Relaxed structures: Im-3m Na(100) on Pm-3m TiRe(100)

5 cells of Na(100) on 9 of TiRe(100), with [012] along [010]; the film is strained by −0.7% and −0.7% in the plane and +1.3% along its normal. The learned potential PET-MAD placed the film on the substrate, for up to three pairs of terminations. DFT then relaxed up to 6 Å on each side of the interface, with the rest of the substrate held and the rest of the film rigid, and the same atoms of each slab alone.

The interface (Na30Re36Ti36), relaxed in r2SCAN+rVV10:
102
Lattice="9.2907 0 0 0 9.2907 0 0 0 36" pbc="T T F"
Ti 0.003 0.001 6.505
Ti 3.099 0.001 6.505
Ti 6.196 0.001 6.505
Ti 0.003 3.098 6.505
Ti 3.099 3.098 6.505
Ti 6.196 3.098 6.505
Ti 0.003 6.195 6.505
Ti 3.099 6.195 6.505
Ti 6.196 6.195 6.505
Re 1.549 1.548 7.868
Re 4.646 1.548 7.868
Re 7.742 1.548 7.868
Re 1.549 4.645 7.868
Re 4.646 4.645 7.868
Re 7.742 4.645 7.868
Re 1.549 7.742 7.868
Re 4.646 7.742 7.868
Re 7.742 7.742 7.868
Ti 0.002 0.004 9.509
Ti 3.099 0.004 9.509
Ti 6.196 0.004 9.509
Ti 0.002 3.101 9.509
Ti 3.099 3.101 9.509
Ti 6.196 3.101 9.509
Ti 0.002 6.198 9.509
Ti 3.099 6.198 9.509
Ti 6.196 6.198 9.509
Re 1.549 1.549 11.035
Re 4.646 1.549 11.035
Re 7.743 1.549 11.035
Re 1.549 4.646 11.035
Re 4.646 4.646 11.035
Re 7.743 4.646 11.035
Re 1.549 7.743 11.035
Re 4.646 7.743 11.035
Re 7.743 7.743 11.035
Ti 6.192 3.132 12.531
Ti 6.198 9.255 12.533
Ti 0.018 3.115 12.561
Ti 3.087 3.135 12.597
Ti 0.013 6.194 12.642
Ti 3.085 6.194 12.644
Ti 6.195 6.194 12.623
Ti 0.011 9.251 12.601
Ti 3.08 9.27 12.562
Re 7.76 1.51 14.036
Re 4.63 1.587 14.033
Re 1.55 1.547 14.097
Re 4.638 4.674 14.226
Re 7.762 4.69 14.161
Re 4.628 7.697 14.165
Re 7.751 7.716 14.228
Re 1.554 4.66 14.254
Re 1.548 7.726 14.259
Ti 6.154 0.041 15.412
Ti 6.233 3.059 15.409
Ti 3.148 0.106 15.502
Ti 9.246 2.988 15.501
Ti 3.124 3.083 15.738
Ti 9.271 0.017 15.75
Ti 0.001 6.167 15.821
Ti 3.1 6.216 15.842
Ti 6.196 6.196 15.827
Re 1.567 1.555 17.195
Re 4.944 1.47 17.316
Re 7.434 1.638 17.309
Re 5.15 4.037 17.3
Re 1.094 4.097 17.275
Re 7.78 4.202 17.3
Re 4.609 8.186 17.311
Re 2.026 8.293 17.289
Re 7.231 8.357 17.305
Na 0.016 6.546 18.892
Na 3.115 5.815 19.023
Na 9.237 0.353 19.442
Na 6.192 6.205 19.358
Na 3.146 2.727 19.511
Na 6.281 3.107 20.044
Na 6.11 0.068 20.067
Na 0.14 3.535 20.204
Na 2.928 8.793 20.308
Na 8.747 7.039 21.995
Na 2.383 5.506 22.741
Na 0.059 0.86 23.015
Na 3.86 2.092 23.039
Na 7.312 4.078 23.247
Na 5.484 7.725 23.151
Na 6.538 1.286 25.23
Na 0.964 3.144 25.23
Na 4.68 5.002 25.23
Na 8.397 6.86 25.23
Na 2.822 8.718 25.23
Na 0.026 0.346 27.335
Na 3.743 2.204 27.335
Na 7.459 4.062 27.335
Na 1.884 5.92 27.335
Na 5.601 7.779 27.335
Na 6.531 1.278 29.47
Na 0.956 3.136 29.47
Na 4.673 4.994 29.47
Na 8.389 6.852 29.47
Na 2.814 8.71 29.47

The strained slab of Im-3m Na(100) alone (Na30), relaxed in r2SCAN+rVV10:
30
Lattice="9.2907 0 0 0 9.2907 0 0 0 24" pbc="T T F"
Na 0.027 0.353 6.707
Na 3.746 2.205 6.689
Na 7.462 4.063 6.7
Na 1.88 5.919 6.703
Na 5.6 7.778 6.694
Na 6.521 1.274 8.877
Na 0.959 3.133 8.879
Na 4.673 4.996 8.873
Na 8.386 6.854 8.882
Na 2.814 8.713 8.882
Na 0.028 0.351 10.971
Na 3.74 2.212 10.976
Na 7.463 4.064 10.968
Na 1.878 5.921 10.965
Na 5.599 7.777 10.972
Na 6.532 1.283 13.07
Na 0.958 3.141 13.07
Na 4.674 4.999 13.07
Na 8.39 6.857 13.07
Na 2.816 8.716 13.07
Na 0.02 0.343 15.176
Na 3.736 2.201 15.176
Na 7.452 4.06 15.176
Na 1.878 5.918 15.176
Na 5.594 7.776 15.176
Na 6.524 1.275 17.311
Na 0.95 3.133 17.311
Na 4.666 4.991 17.311
Na 8.382 6.849 17.311
Na 2.808 8.708 17.311

The interface (Na30Re36Ti36), relaxed in r2SCAN+rVV10:
102
Lattice="9.2907 0 0 0 9.2907 0 0 0 38.4" pbc="T T F"
Re 1.552 1.552 7.643
Re 4.649 1.552 7.643
Re 7.746 1.552 7.643
Re 1.552 4.649 7.643
Re 4.649 4.649 7.643
Re 7.746 4.649 7.643
Re 1.552 7.746 7.643
Re 4.649 7.746 7.643
Re 7.746 7.746 7.643
Ti 0.001 0.003 9.014
Ti 3.098 0.003 9.014
Ti 6.195 0.003 9.014
Ti 0.001 3.099 9.014
Ti 3.098 3.099 9.014
Ti 6.195 3.099 9.014
Ti 0.001 6.196 9.014
Ti 3.098 6.196 9.014
Ti 6.195 6.196 9.014
Re 1.547 1.55 10.555
Re 4.644 1.55 10.555
Re 7.741 1.55 10.555
Re 1.547 4.647 10.555
Re 4.644 4.647 10.555
Re 7.741 4.647 10.555
Re 1.547 7.744 10.555
Re 4.644 7.744 10.555
Re 7.741 7.744 10.555
Ti 3.095 0.002 12.109
Ti 6.192 0.002 12.109
Ti 9.289 0.002 12.109
Ti 3.095 3.099 12.109
Ti 6.192 3.099 12.109
Ti 9.289 3.099 12.109
Ti 3.095 6.195 12.109
Ti 6.192 6.195 12.109
Ti 9.289 6.195 12.109
Re 1.549 1.548 13.658
Re 4.641 1.549 13.657
Re 7.74 1.55 13.655
Re 1.549 4.647 13.656
Re 7.741 4.649 13.656
Re 4.643 4.65 13.655
Re 1.55 7.745 13.659
Re 4.643 7.747 13.658
Re 7.743 7.745 13.656
Ti 3.097 0.002 15.215
Ti 6.191 0.007 15.201
Ti 3.091 3.098 15.2
Ti 6.189 3.103 15.197
Ti 9.288 3.096 15.2
Ti 0.004 6.195 15.203
Ti 3.1 6.201 15.205
Ti 6.194 6.203 15.202
Ti 0.004 9.288 15.203
Re 1.538 1.547 16.836
Re 4.639 1.56 16.83
Re 7.741 1.553 16.804
Re 1.544 4.648 16.81
Re 4.645 4.65 16.81
Re 7.739 4.649 16.83
Re 1.552 7.738 16.843
Re 7.74 7.744 16.81
Re 4.651 7.751 16.843
Ti 3.102 0.015 18.206
Ti 6.235 0.054 18.191
Ti 3.056 3.134 18.187
Ti 6.181 3.11 18.185
Ti 9.28 3.087 18.198
Ti 0.013 6.185 18.202
Ti 3.136 6.162 18.2
Ti 6.205 6.213 18.198
Ti 9.258 9.253 18.198
Na 7.697 4.617 20.716
Na 1.229 1.346 20.799
Na 1.756 7.421 20.793
Na 4.985 8.015 20.751
Na 4.447 2.078 20.853
Na 7.373 1.527 21.606
Na 1.553 4.302 21.601
Na 8.136 7.642 21.735
Na 4.756 5.236 22.072
Na 3.14 9.278 23.214
Na 7.775 4.607 24.35
Na 0.18 1.026 24.493
Na 2.012 6.384 24.529
Na 6.038 8.277 24.536
Na 4.087 2.895 24.577
Na 6.805 1.854 26.587
Na 1.231 3.713 26.587
Na 4.947 5.571 26.587
Na 8.663 7.429 26.587
Na 3.089 9.287 26.587
Na 0.293 0.915 28.693
Na 4.009 2.773 28.693
Na 7.725 4.631 28.693
Na 2.151 6.489 28.693
Na 5.867 8.347 28.693
Na 6.797 1.846 30.828
Na 1.223 3.705 30.828
Na 4.939 5.563 30.828
Na 8.655 7.421 30.828
Na 3.081 9.279 30.828
